Relaxed structures from a DFT study of Sn at the Σ3 (110) twist grain boundary in bcc Mo

They can include metastable forms and reference structures, such as a clean host or a free molecule. Learned potentials proposed many of the starting structures, and made any amorphous part.

A periodic cell (Mo155Sn), relaxed in r2SCAN with the first 24 atoms held:
156
Lattice="7.7178 5.4573 0 -7.7178 5.4573 0 -1.2939 -1.0299 29.1011" pbc="T T T"
Mo -3.859 4.106 0.008
Mo 3.859 4.106 0.008
Mo -3.859 6.834 0.008
Mo 3.859 6.834 0.008
Mo -1.278 2.285 0.075
Mo 1.276 3.164 0.08
Mo -1.278 5.014 0.075
Mo 6.44 5.014 0.075
Mo -6.442 5.892 0.08
Mo 1.276 5.893 0.08
Mo -1.278 7.742 0.075
Mo 1.276 8.621 0.08
Mo -3.873 1.317 26.81
Mo 1.288 2.204 26.816
Mo -3.873 4.046 26.81
Mo 3.845 4.046 26.81
Mo -6.43 4.932 26.816
Mo 1.288 4.933 26.816
Mo -3.873 6.774 26.81
Mo 1.288 7.661 26.816
Mo -1.293 0.379 26.88
Mo -1.293 3.108 26.88
Mo -1.293 5.836 26.88
Mo -1.293 8.565 26.88
Mo -0.002 1.369 2.284
Mo 2.573 2.283 2.269
Mo -2.577 3.188 2.27
Mo -0.003 4.097 2.283
Mo -5.145 5.012 2.27
Mo 2.573 5.012 2.269
Mo -2.576 5.917 2.269
Mo 5.142 5.916 2.271
Mo -0.002 6.827 2.283
Mo 2.572 7.741 2.269
Mo -2.576 8.645 2.269
Mo -0.003 9.555 2.283
Mo -1.292 2.29 4.497
Mo 1.284 3.194 4.495
Mo -3.864 4.106 4.489
Mo 3.855 4.105 4.49
Mo -1.292 5.018 4.497
Mo 6.426 5.018 4.496
Mo -6.435 5.923 4.494
Mo 1.284 5.922 4.495
Mo -3.863 6.835 4.489
Mo 3.855 6.834 4.49
Mo -1.292 7.746 4.497
Mo 1.283 8.65 4.495
Mo -0.008 1.385 6.723
Mo 2.568 2.292 6.724
Mo -2.582 3.203 6.723
Mo -0.007 4.114 6.721
Mo -5.149 5.021 6.723
Mo 2.568 5.022 6.724
Mo -2.583 5.931 6.721
Mo 5.134 5.931 6.72
Mo -0.008 6.841 6.723
Mo 2.568 7.75 6.724
Mo -2.582 8.661 6.72
Mo -0.008 9.571 6.722
Mo -1.298 2.304 8.945
Mo 1.277 3.206 8.95
Mo -6.441 5.935 8.947
Mo 1.278 5.934 8.948
Mo -1.296 7.759 8.948
Mo 1.278 8.664 8.946
Mo -3.871 4.121 8.958
Mo 3.849 4.119 8.952
Mo -1.298 5.03 8.951
Mo 6.422 5.033 8.95
Mo -3.869 6.847 8.954
Mo 3.851 6.85 8.956
Mo -0.013 1.403 11.167
Mo 2.566 2.31 11.173
Mo -2.591 3.219 11.189
Mo -0.012 4.13 11.166
Mo -5.162 5.029 11.168
Mo 2.562 5.037 11.174
Mo -2.587 5.942 11.172
Mo 5.133 5.939 11.174
Mo -0.009 6.859 11.161
Mo 2.562 7.76 11.175
Mo -2.585 8.668 11.17
Mo -0.011 9.582 11.159
Mo -6.482 5.942 13.34
Mo -1.296 2.345 13.381
Mo 1.264 3.215 13.37
Mo -3.879 4.103 13.447
Mo 3.851 4.108 13.433
Mo -1.28 5.069 13.364
Mo 6.427 5.056 13.357
Mo 1.27 5.934 13.386
Mo 3.85 6.831 13.433
Mo -3.844 6.859 13.408
Mo -1.282 7.794 13.367
Mo 1.266 8.649 13.37
Mo -0.074 1.33 15.671
Mo -2.595 2.174 15.745
Mo 0.001 4.037 15.685
Mo -2.514 4.878 15.744
Mo 5.135 4.913 15.733
Sn -5.134 5.772 15.726
Mo -0.013 6.761 15.672
Mo -2.601 7.641 15.734
Mo -0.007 9.481 15.683
Mo -5.155 2.985 15.755
Mo 2.574 3.131 15.761
Mo 2.572 5.789 15.751
Mo 1.278 2.18 17.927
Mo -3.875 4.016 17.94
Mo -1.293 8.55 17.942
Mo -1.302 0.367 17.954
Mo -1.293 3.09 17.961
Mo 3.85 4.014 17.956
Mo -6.475 4.9 18.005
Mo 1.27 4.927 17.954
Mo -1.283 5.82 17.953
Mo 3.856 6.719 17.963
Mo -3.835 6.754 18.014
Mo 1.275 7.633 17.952
Mo -0.015 1.288 20.176
Mo -2.585 2.205 20.163
Mo -5.149 3.093 20.173
Mo 2.559 3.104 20.176
Mo -0.004 4.001 20.157
Mo -2.573 4.915 20.18
Mo 5.144 4.92 20.173
Mo -5.157 5.829 20.184
Mo 2.562 5.826 20.171
Mo -0.013 6.743 20.168
Mo -2.573 7.654 20.175
Mo -0.013 9.463 20.17
Mo -1.293 0.378 22.4
Mo -3.865 1.289 22.4
Mo 1.275 2.195 22.402
Mo -1.293 3.105 22.409
Mo -3.867 4.018 22.4
Mo 3.852 4.018 22.397
Mo -6.441 4.922 22.401
Mo 1.273 4.923 22.401
Mo -1.297 5.834 22.398
Mo -3.867 6.748 22.4
Mo 1.274 7.652 22.398
Mo -1.294 8.566 22.417
Mo -0.009 1.296 24.623
Mo -2.578 2.199 24.619
Mo -5.153 3.115 24.61
Mo 2.564 3.115 24.611
Mo -7.728 4.025 24.619
Mo -0.011 4.026 24.619
Mo -2.577 4.929 24.622
Mo 5.138 4.931 24.627
Mo -5.153 5.844 24.608
Mo 2.564 5.843 24.607
Mo -0.007 6.752 24.626
Mo -2.577 7.657 24.619

A periodic cell (Mo155Sn), relaxed in r2SCAN with the first 24 atoms held:
156
Lattice="7.7178 5.4573 0 -7.7178 5.4573 0 -1.2939 -1.0299 29.1011" pbc="T T T"
Mo -3.859 4.106 0.008
Mo 3.859 4.106 0.008
Mo -3.859 6.834 0.008
Mo 3.859 6.834 0.008
Mo -1.278 2.285 0.075
Mo 1.276 3.164 0.08
Mo -1.278 5.014 0.075
Mo 6.44 5.014 0.075
Mo -6.442 5.892 0.08
Mo 1.276 5.893 0.08
Mo -1.278 7.742 0.075
Mo 1.276 8.621 0.08
Mo -3.873 1.317 26.81
Mo 1.288 2.204 26.816
Mo -3.873 4.046 26.81
Mo 3.845 4.046 26.81
Mo -6.43 4.932 26.816
Mo 1.288 4.933 26.816
Mo -3.873 6.774 26.81
Mo 1.288 7.661 26.816
Mo -1.293 0.379 26.88
Mo -1.293 3.108 26.88
Mo -1.293 5.836 26.88
Mo -1.293 8.565 26.88
Mo 0 1.368 2.286
Mo 2.574 2.283 2.269
Mo -2.575 3.187 2.272
Mo 0 4.096 2.282
Mo -5.144 5.012 2.272
Mo 2.574 5.011 2.272
Mo -2.574 5.916 2.269
Mo 5.144 5.916 2.268
Mo -0.001 6.824 2.285
Mo 2.574 7.74 2.27
Mo -2.575 8.645 2.273
Mo -0.001 9.552 2.281
Mo -1.289 2.287 4.496
Mo 1.287 3.192 4.498
Mo -3.859 4.104 4.49
Mo 3.858 4.106 4.486
Mo -1.29 5.016 4.499
Mo 6.428 5.017 4.499
Mo -6.433 5.917 4.491
Mo 1.286 5.92 4.495
Mo -3.862 6.832 4.493
Mo 3.857 6.832 4.493
Mo -1.29 7.745 4.497
Mo 1.286 8.649 4.497
Mo -0.002 1.383 6.728
Mo 2.572 2.289 6.714
Mo -2.579 3.2 6.722
Mo -0.004 4.111 6.723
Mo -5.145 5.018 6.731
Mo 2.57 5.02 6.733
Mo -2.576 5.929 6.722
Mo 5.138 5.929 6.723
Mo -0.003 6.84 6.724
Mo 2.573 7.749 6.723
Mo -2.578 8.657 6.725
Mo -0.002 9.568 6.724
Mo -1.294 2.293 8.946
Mo 1.289 3.201 8.948
Mo -3.867 4.111 8.947
Mo -1.294 5.025 8.938
Mo -6.43 5.935 8.95
Mo 1.288 5.938 8.942
Mo -1.288 7.761 8.949
Mo 3.852 4.113 8.956
Mo 6.426 5.027 8.951
Mo -3.867 6.85 8.952
Mo 3.86 6.853 8.966
Mo 1.277 8.651 8.96
Mo 0.026 4.1 11.114
Mo -2.614 5.956 11.123
Mo -0.007 1.383 11.171
Mo 2.57 2.303 11.188
Mo -2.577 3.217 11.203
Mo -5.159 5.03 11.176
Mo 2.579 5.035 11.178
Mo 5.133 5.928 11.173
Mo -0.016 6.839 11.187
Mo 2.569 7.763 11.167
Mo -2.58 8.679 11.178
Mo 0 9.592 11.162
Mo -1.28 2.271 13.366
Mo 1.26 3.209 13.39
Sn -1.274 5.088 13.402
Mo 6.436 5.071 13.38
Mo -6.44 5.934 13.392
Mo 1.347 5.969 13.381
Mo -3.864 6.832 13.446
Mo 3.864 6.817 13.445
Mo -1.289 7.873 13.375
Mo 1.266 8.675 13.38
Mo -3.927 4.069 13.456
Mo 3.85 4.094 13.458
Mo -0.007 1.291 15.694
Mo -5.158 3.062 15.745
Mo 0.015 4 15.719
Mo 5.13 4.919 15.741
Mo -0.02 6.755 15.682
Mo -0.009 9.485 15.695
Mo -2.593 2.181 15.755
Mo 2.574 3.069 15.763
Mo -2.622 4.912 15.788
Mo -5.153 5.808 15.771
Mo 2.578 5.794 15.762
Mo -2.594 7.661 15.756
Mo 1.267 7.641 17.938
Mo -1.298 0.364 17.954
Mo 1.272 2.191 17.958
Mo -1.292 3.089 17.954
Mo -3.871 3.997 17.958
Mo 3.849 3.999 17.964
Mo -6.444 4.92 17.953
Mo 1.271 4.916 17.955
Mo -1.304 5.828 17.959
Mo -3.869 6.733 17.966
Mo 3.847 6.728 17.958
Mo -1.296 8.555 17.953
Mo -0.012 1.281 20.169
Mo -2.581 2.197 20.171
Mo -5.16 3.097 20.176
Mo 2.561 3.099 20.174
Mo -0.012 4.012 20.167
Mo -2.582 4.923 20.174
Mo 5.136 4.924 20.174
Mo -5.156 5.824 20.172
Mo 2.56 5.83 20.17
Mo -0.014 6.737 20.163
Mo -2.58 7.652 20.176
Mo -0.011 9.466 20.165
Mo -1.296 0.378 22.405
Mo -3.867 1.29 22.401
Mo 1.273 2.194 22.4
Mo -1.295 3.107 22.405
Mo -3.868 4.019 22.4
Mo 3.85 4.02 22.4
Mo -6.445 4.925 22.402
Mo 1.273 4.924 22.4
Mo -1.294 5.836 22.406
Mo -3.867 6.748 22.4
Mo 1.275 7.653 22.398
Mo -1.294 8.564 22.406
Mo -0.01 1.298 24.62
Mo -2.578 2.2 24.621
Mo -5.155 3.115 24.608
Mo 2.563 3.115 24.609
Mo -7.728 4.026 24.62
Mo -0.009 4.026 24.621
Mo -2.579 4.929 24.621
Mo 5.14 4.929 24.62
Mo -5.155 5.844 24.609
Mo 2.563 5.844 24.608
Mo -0.011 6.754 24.622
Mo -2.579 7.658 24.62

A periodic cell (Mo155Sn), relaxed in r2SCAN with the first 24 atoms held:
156
Lattice="7.7178 5.4573 0 -7.7178 5.4573 0 -1.2939 -1.0299 29.1011" pbc="T T T"
Mo -3.859 4.106 0.008
Mo 3.859 4.106 0.008
Mo -3.859 6.834 0.008
Mo 3.859 6.834 0.008
Mo -1.278 2.285 0.075
Mo 1.276 3.164 0.08
Mo -1.278 5.014 0.075
Mo 6.44 5.014 0.075
Mo -6.442 5.892 0.08
Mo 1.276 5.893 0.08
Mo -1.278 7.742 0.075
Mo 1.276 8.621 0.08
Mo -3.873 1.317 26.81
Mo 1.288 2.204 26.816
Mo -3.873 4.046 26.81
Mo 3.845 4.046 26.81
Mo -6.43 4.932 26.816
Mo 1.288 4.933 26.816
Mo -3.873 6.774 26.81
Mo 1.288 7.661 26.816
Mo -1.293 0.379 26.88
Mo -1.293 3.108 26.88
Mo -1.293 5.836 26.88
Mo -1.293 8.565 26.88
Mo 0.002 1.353 2.283
Mo 2.577 2.267 2.27
Mo -2.572 3.172 2.269
Mo 0.001 4.081 2.283
Mo -5.142 4.996 2.27
Mo 2.576 4.996 2.271
Mo -2.572 5.9 2.269
Mo 5.146 5.899 2.269
Mo 0.002 6.81 2.282
Mo 2.576 7.724 2.27
Mo -2.571 8.629 2.269
Mo 0.002 9.538 2.283
Mo -1.284 2.257 4.496
Mo 1.292 3.162 4.496
Mo -3.855 4.075 4.489
Mo 3.862 4.075 4.49
Mo -1.284 4.986 4.495
Mo 6.433 4.987 4.495
Mo -6.426 5.891 4.495
Mo 1.291 5.89 4.495
Mo -3.855 6.804 4.489
Mo 3.863 6.805 4.49
Mo -1.284 7.715 4.496
Mo 1.291 8.619 4.495
Mo 0.005 1.336 6.721
Mo 2.58 2.247 6.724
Mo -2.57 3.157 6.722
Mo 0.005 4.065 6.722
Mo -5.137 4.975 6.723
Mo 2.581 4.976 6.722
Mo -2.571 5.886 6.722
Mo 5.148 5.885 6.722
Mo 0.006 6.793 6.722
Mo 2.58 7.703 6.721
Mo -2.57 8.615 6.722
Mo 0.005 9.523 6.722
Mo -1.281 2.242 8.95
Mo 1.296 3.143 8.945
Mo -1.28 4.97 8.948
Mo 6.437 4.972 8.948
Mo -6.423 5.875 8.949
Mo 1.292 5.871 8.949
Mo -1.282 7.698 8.946
Mo 1.293 8.603 8.947
Mo -3.852 4.058 8.953
Mo 3.865 4.055 8.955
Mo -3.85 6.784 8.958
Mo 3.864 6.786 8.952
Mo 0.009 1.318 11.164
Mo 2.587 2.228 11.188
Mo -2.571 3.134 11.172
Mo 0.008 4.045 11.165
Mo -5.135 4.961 11.17
Mo 2.581 4.964 11.175
Mo -2.562 5.872 11.169
Mo 5.152 5.865 11.173
Mo 0.007 6.779 11.159
Mo 2.58 7.691 11.168
Mo -2.566 8.599 11.175
Mo 0.005 9.503 11.16
Mo -1.24 4.961 13.337
Mo -1.263 2.231 13.362
Mo 1.295 3.106 13.382
Mo -3.88 4.02 13.405
Mo 3.866 4.052 13.437
Mo 6.445 4.97 13.38
Mo -6.439 5.839 13.362
Mo 1.289 5.851 13.36
Mo -3.842 6.783 13.448
Mo 3.864 6.774 13.435
Mo -1.27 7.708 13.368
Mo 1.278 8.572 13.368
Mo -0.006 1.325 15.678
Mo -5.119 3.156 15.739
Mo 0.071 4.032 15.667
Sn -2.588 5.02 15.732
Mo 5.14 5 15.748
Mo -5.21 5.915 15.748
Mo 2.578 5.881 15.739
Mo 0.001 6.798 15.681
Mo 0.006 9.515 15.667
Mo -2.579 2.201 15.756
Mo 2.591 3.163 15.752
Mo -2.573 7.806 15.758
Mo -1.283 3.161 17.926
Mo -3.845 6.779 17.939
Mo 1.286 7.706 17.94
Mo -1.277 0.413 17.953
Mo 1.284 2.25 17.959
Mo -3.888 4.041 18.016
Mo 3.856 4.077 17.965
Mo -6.441 4.98 17.95
Mo 1.295 4.975 17.953
Mo -1.248 5.899 18.007
Mo 3.863 6.781 17.956
Mo -1.281 8.623 17.953
Mo -0.006 1.337 20.156
Mo -2.566 2.234 20.176
Mo -5.15 3.142 20.174
Mo 2.579 3.133 20.162
Mo 0.005 4.051 20.175
Mo -2.566 4.967 20.186
Mo 5.149 4.97 20.172
Mo -5.152 5.881 20.18
Mo 2.567 5.876 20.173
Mo 0.004 6.791 20.172
Mo -2.574 7.703 20.174
Mo 0.004 9.511 20.168
Mo -1.286 0.407 22.407
Mo -3.859 1.323 22.397
Mo 1.281 2.226 22.403
Mo -1.287 3.137 22.408
Mo -3.859 4.051 22.4
Mo 3.857 4.052 22.4
Mo -6.433 4.956 22.391
Mo 1.281 4.952 22.393
Mo -1.289 5.866 22.407
Mo -3.859 6.78 22.401
Mo 1.282 7.681 22.409
Mo -1.287 8.594 22.405
Mo -0.005 1.312 24.619
Mo -2.574 2.216 24.621
Mo -5.151 3.132 24.607
Mo 2.568 3.132 24.608
Mo -7.725 4.044 24.627
Mo -0.006 4.043 24.623
Mo -2.574 4.946 24.619
Mo 5.145 4.946 24.618
Mo -5.15 5.86 24.611
Mo 2.57 5.857 24.616
Mo -0.005 6.769 24.62
Mo -2.575 7.674 24.621

A periodic cell (Mo155Sn), relaxed in r2SCAN with the first 24 atoms held:
156
Lattice="7.7178 5.4573 0 -7.7178 5.4573 0 -1.2939 -1.0299 29.1011" pbc="T T T"
Mo -3.859 4.106 0.008
Mo 3.859 4.106 0.008
Mo -3.859 6.834 0.008
Mo 3.859 6.834 0.008
Mo -1.278 2.285 0.075
Mo 1.276 3.164 0.08
Mo -1.278 5.014 0.075
Mo 6.44 5.014 0.075
Mo -6.442 5.892 0.08
Mo 1.276 5.893 0.08
Mo -1.278 7.742 0.075
Mo 1.276 8.621 0.08
Mo -3.873 1.317 26.81
Mo 1.288 2.204 26.816
Mo -3.873 4.046 26.81
Mo 3.845 4.046 26.81
Mo -6.43 4.932 26.816
Mo 1.288 4.933 26.816
Mo -3.873 6.774 26.81
Mo 1.288 7.661 26.816
Mo -1.293 0.379 26.88
Mo -1.293 3.108 26.88
Mo -1.293 5.836 26.88
Mo -1.293 8.565 26.88
Mo 0.002 1.353 2.282
Mo 2.577 2.268 2.272
Mo -2.571 3.171 2.269
Mo 0.002 4.082 2.286
Mo -5.14 4.996 2.269
Mo 2.576 4.996 2.269
Mo -2.571 5.9 2.272
Mo 5.146 5.901 2.272
Mo 0.003 6.812 2.281
Mo 2.577 7.725 2.273
Mo -2.572 8.63 2.27
Mo 0.003 9.54 2.285
Mo -1.284 2.259 4.499
Mo 1.291 3.164 4.495
Mo -3.854 4.077 4.492
Mo 3.864 4.077 4.493
Mo -1.282 4.992 4.492
Mo 6.434 4.988 4.496
Mo -6.426 5.892 4.498
Mo 1.291 5.892 4.498
Mo -3.856 6.805 4.49
Mo 3.861 6.803 4.485
Mo -1.284 7.716 4.498
Mo 1.291 8.62 4.496
Mo 0.006 1.339 6.722
Mo 2.582 2.249 6.723
Mo -2.569 3.159 6.713
Mo 0.006 4.066 6.728
Mo -5.139 4.977 6.723
Mo 2.582 4.978 6.723
Mo -2.57 5.888 6.729
Mo 5.15 5.886 6.731
Mo 0.004 6.795 6.724
Mo 2.582 7.706 6.726
Mo -2.571 8.615 6.72
Mo 0.006 9.524 6.723
Mo -1.288 2.246 8.948
Mo 1.296 3.155 8.944
Mo 6.431 4.966 8.941
Mo -6.422 5.879 8.935
Mo -3.848 6.795 8.947
Mo 1.29 8.601 8.947
Mo -3.848 4.056 8.952
Mo 3.86 4.051 8.967
Mo -1.286 4.97 8.95
Mo 1.295 5.877 8.95
Mo 3.868 6.792 8.955
Mo -1.275 7.711 8.961
Mo -0.024 1.349 11.11
Mo -5.1 4.945 11.121
Mo 2.579 2.226 11.204
Mo -2.567 3.14 11.187
Mo 0.008 4.065 11.17
Mo 2.587 4.974 11.174
Mo -2.556 5.871 11.176
Mo 5.141 5.866 11.18
Mo 0.002 6.77 11.16
Mo 2.583 7.68 11.178
Mo -2.567 8.596 11.167
Mo 0.018 9.524 11.187
Mo -1.255 2.239 13.385
Mo 1.285 3.18 13.37
Mo -3.849 4.048 13.448
Mo 6.373 4.937 13.377
Mo -1.273 4.97 13.387
Sn -6.443 5.824 13.392
Mo 1.284 5.839 13.38
Mo -1.262 7.689 13.375
Mo 1.289 8.496 13.371
Mo 3.858 4.064 13.451
Mo -3.785 6.81 13.46
Mo 3.869 6.787 13.461
Mo -0.027 1.36 15.721
Mo -0.001 4.066 15.692
Mo 0.002 6.787 15.69
Mo -2.568 7.723 15.744
Mo 0.008 9.515 15.681
Mo -2.584 2.258 15.759
Mo -5.133 3.131 15.759
Mo 2.589 3.152 15.766
Mo -2.575 4.98 15.766
Mo 5.132 4.992 15.761
Mo -5.106 5.878 15.792
Mo 2.579 5.87 15.75
Mo -1.276 8.611 17.938
Mo -1.281 0.422 17.957
Mo 1.283 2.25 17.955
Mo -1.283 3.147 17.958
Mo -3.857 4.058 17.965
Mo 3.865 4.064 17.961
Mo -6.424 4.968 17.956
Mo 1.287 4.975 17.955
Mo -1.283 5.875 17.953
Mo -3.855 6.794 17.96
Mo 3.861 6.793 17.965
Mo 1.287 7.698 17.952
Mo -0.001 1.324 20.167
Mo -2.57 2.237 20.175
Mo -5.147 3.142 20.175
Mo 2.573 3.139 20.172
Mo -0.001 4.056 20.169
Mo -2.57 4.969 20.172
Mo 5.149 4.964 20.171
Mo -5.146 5.87 20.174
Mo 2.572 5.869 20.174
Mo -0.002 6.785 20.165
Mo -2.567 7.696 20.177
Mo 0.002 9.514 20.164
Mo -1.287 0.406 22.407
Mo -3.859 1.32 22.401
Mo 1.281 2.224 22.399
Mo -1.287 3.136 22.407
Mo -3.859 4.05 22.401
Mo 3.858 4.05 22.402
Mo -6.437 4.952 22.4
Mo 1.282 4.952 22.399
Mo -1.286 5.863 22.408
Mo -3.858 6.778 22.4
Mo 1.281 7.681 22.399
Mo -1.288 8.592 22.405
Mo -0.006 1.312 24.621
Mo -2.575 2.216 24.62
Mo -5.15 3.13 24.61
Mo 2.567 3.131 24.609
Mo -7.723 4.041 24.621
Mo -0.006 4.039 24.62
Mo -2.575 4.944 24.621
Mo 5.144 4.944 24.62
Mo -5.15 5.86 24.61
Mo 2.567 5.859 24.609
Mo -0.006 6.769 24.62
Mo -2.575 7.673 24.62

A periodic cell (Mo155Sn), relaxed in r2SCAN with the first 24 atoms held:
156
Lattice="7.7178 5.4573 0 -7.7178 5.4573 0 -1.2939 -1.0299 29.1011" pbc="T T T"
Mo -3.859 4.106 0.008
Mo 3.859 4.106 0.008
Mo -3.859 6.834 0.008
Mo 3.859 6.834 0.008
Mo -1.278 2.285 0.075
Mo 1.276 3.164 0.08
Mo -1.278 5.014 0.075
Mo 6.44 5.014 0.075
Mo -6.442 5.892 0.08
Mo 1.276 5.893 0.08
Mo -1.278 7.742 0.075
Mo 1.276 8.621 0.08
Mo -3.873 1.317 26.81
Mo 1.288 2.204 26.816
Mo -3.873 4.046 26.81
Mo 3.845 4.046 26.81
Mo -6.43 4.932 26.816
Mo 1.288 4.933 26.816
Mo -3.873 6.774 26.81
Mo 1.288 7.661 26.816
Mo -1.293 0.379 26.88
Mo -1.293 3.108 26.88
Mo -1.293 5.836 26.88
Mo -1.293 8.565 26.88
Mo 0 1.365 2.284
Mo 2.574 2.28 2.269
Mo -2.573 3.185 2.27
Mo -0.001 4.094 2.282
Mo -5.144 5.009 2.269
Mo 2.574 5.009 2.27
Mo -2.575 5.913 2.27
Mo 5.143 5.913 2.269
Mo 0 6.823 2.283
Mo 2.574 7.738 2.269
Mo -2.574 8.642 2.27
Mo -0.001 9.552 2.282
Mo -1.289 2.283 4.495
Mo 1.288 3.188 4.496
Mo -3.86 4.099 4.49
Mo 3.858 4.1 4.49
Mo -1.288 5.012 4.497
Mo 6.429 5.011 4.497
Mo -6.431 5.915 4.494
Mo 1.286 5.915 4.494
Mo -3.859 6.828 4.49
Mo 3.858 6.828 4.49
Mo -1.288 7.741 4.495
Mo 1.287 8.644 4.495
Mo -0.003 1.375 6.723
Mo 2.573 2.283 6.723
Mo -2.579 3.195 6.723
Mo -0.002 4.103 6.721
Mo -5.144 5.012 6.725
Mo 2.574 5.013 6.724
Mo -2.576 5.926 6.718
Mo 5.141 5.924 6.721
Mo -0.002 6.833 6.724
Mo 2.572 7.738 6.721
Mo -2.578 8.651 6.722
Mo -0.002 9.561 6.722
Mo 1.285 3.197 8.945
Mo -3.862 4.106 8.944
Mo -1.291 5.018 8.95
Mo 6.428 5.018 8.948
Mo -6.433 5.924 8.948
Mo 1.284 5.923 8.948
Mo -1.29 7.749 8.949
Mo 1.286 8.654 8.95
Mo -1.288 2.29 8.95
Mo 3.856 4.107 8.954
Mo -3.863 6.835 8.957
Mo 3.856 6.837 8.958
Mo -0.002 1.386 11.146
Mo 2.574 2.294 11.17
Mo -2.581 3.198 11.174
Mo -0.003 4.113 11.161
Mo -5.145 5.018 11.175
Mo 2.567 5.017 11.178
Mo -2.579 5.927 11.171
Mo 5.138 5.924 11.174
Mo -0.004 6.842 11.162
Mo 2.57 7.747 11.174
Mo -2.574 8.661 11.18
Mo -0.005 9.57 11.166
Mo -1.297 2.327 13.346
Mo -6.416 5.914 13.343
Mo 1.276 3.204 13.368
Mo -3.862 4.09 13.433
Mo 3.854 4.091 13.43
Mo -1.284 5.05 13.367
Mo 6.432 5.047 13.376
Mo 1.276 5.925 13.375
Mo -3.855 6.826 13.43
Mo 3.844 6.817 13.435
Mo -1.286 7.768 13.369
Mo 1.273 8.646 13.378
Sn -0.013 1.305 15.659
Mo -2.65 2.228 15.744
Mo 2.558 3.085 15.742
Mo -0.015 4.107 15.679
Mo -2.595 4.939 15.74
Mo 5.128 4.909 15.738
Mo 2.57 5.812 15.747
Mo -0.012 6.761 15.68
Mo -2.596 7.653 15.738
Mo -0.009 9.417 15.69
Mo -5.15 3.065 15.752
Mo -5.093 5.776 15.755
Mo -1.295 3.094 17.939
Mo -6.446 4.931 17.942
Mo 1.267 4.937 17.949
Mo -1.291 8.547 17.949
Mo -1.326 0.363 17.994
Mo 1.301 2.205 17.996
Mo -3.869 4.008 17.97
Mo 3.847 4.009 17.951
Mo -1.302 5.839 17.952
Mo -3.86 6.736 17.965
Mo 3.838 6.738 17.965
Mo 1.277 7.646 17.955
Mo -0.011 1.287 20.18
Mo -2.584 2.206 20.18
Mo -5.161 3.11 20.166
Mo 2.563 3.108 20.174
Mo -0.013 4.021 20.168
Mo -2.575 4.922 20.166
Mo 5.134 4.925 20.175
Mo -5.151 5.827 20.179
Mo 2.563 5.831 20.173
Mo -0.012 6.745 20.168
Mo -2.583 7.66 20.174
Mo -0.011 9.471 20.168
Mo -1.294 0.383 22.406
Mo -3.866 1.294 22.395
Mo 1.273 2.198 22.401
Mo -1.295 3.112 22.406
Mo -3.866 4.024 22.404
Mo 3.85 4.024 22.41
Mo -6.444 4.926 22.401
Mo 1.274 4.926 22.398
Mo -1.295 5.84 22.405
Mo -3.868 6.753 22.395
Mo 1.275 7.656 22.4
Mo -1.295 8.569 22.404
Mo -0.009 1.299 24.62
Mo -2.578 2.202 24.622
Mo -5.153 3.116 24.607
Mo 2.565 3.117 24.608
Mo -7.727 4.029 24.622
Mo -0.01 4.028 24.622
Mo -2.578 4.932 24.619
Mo 5.14 4.93 24.619
Mo -5.153 5.847 24.61
Mo 2.562 5.849 24.615
Mo -0.01 6.756 24.619
Mo -2.575 7.657 24.625
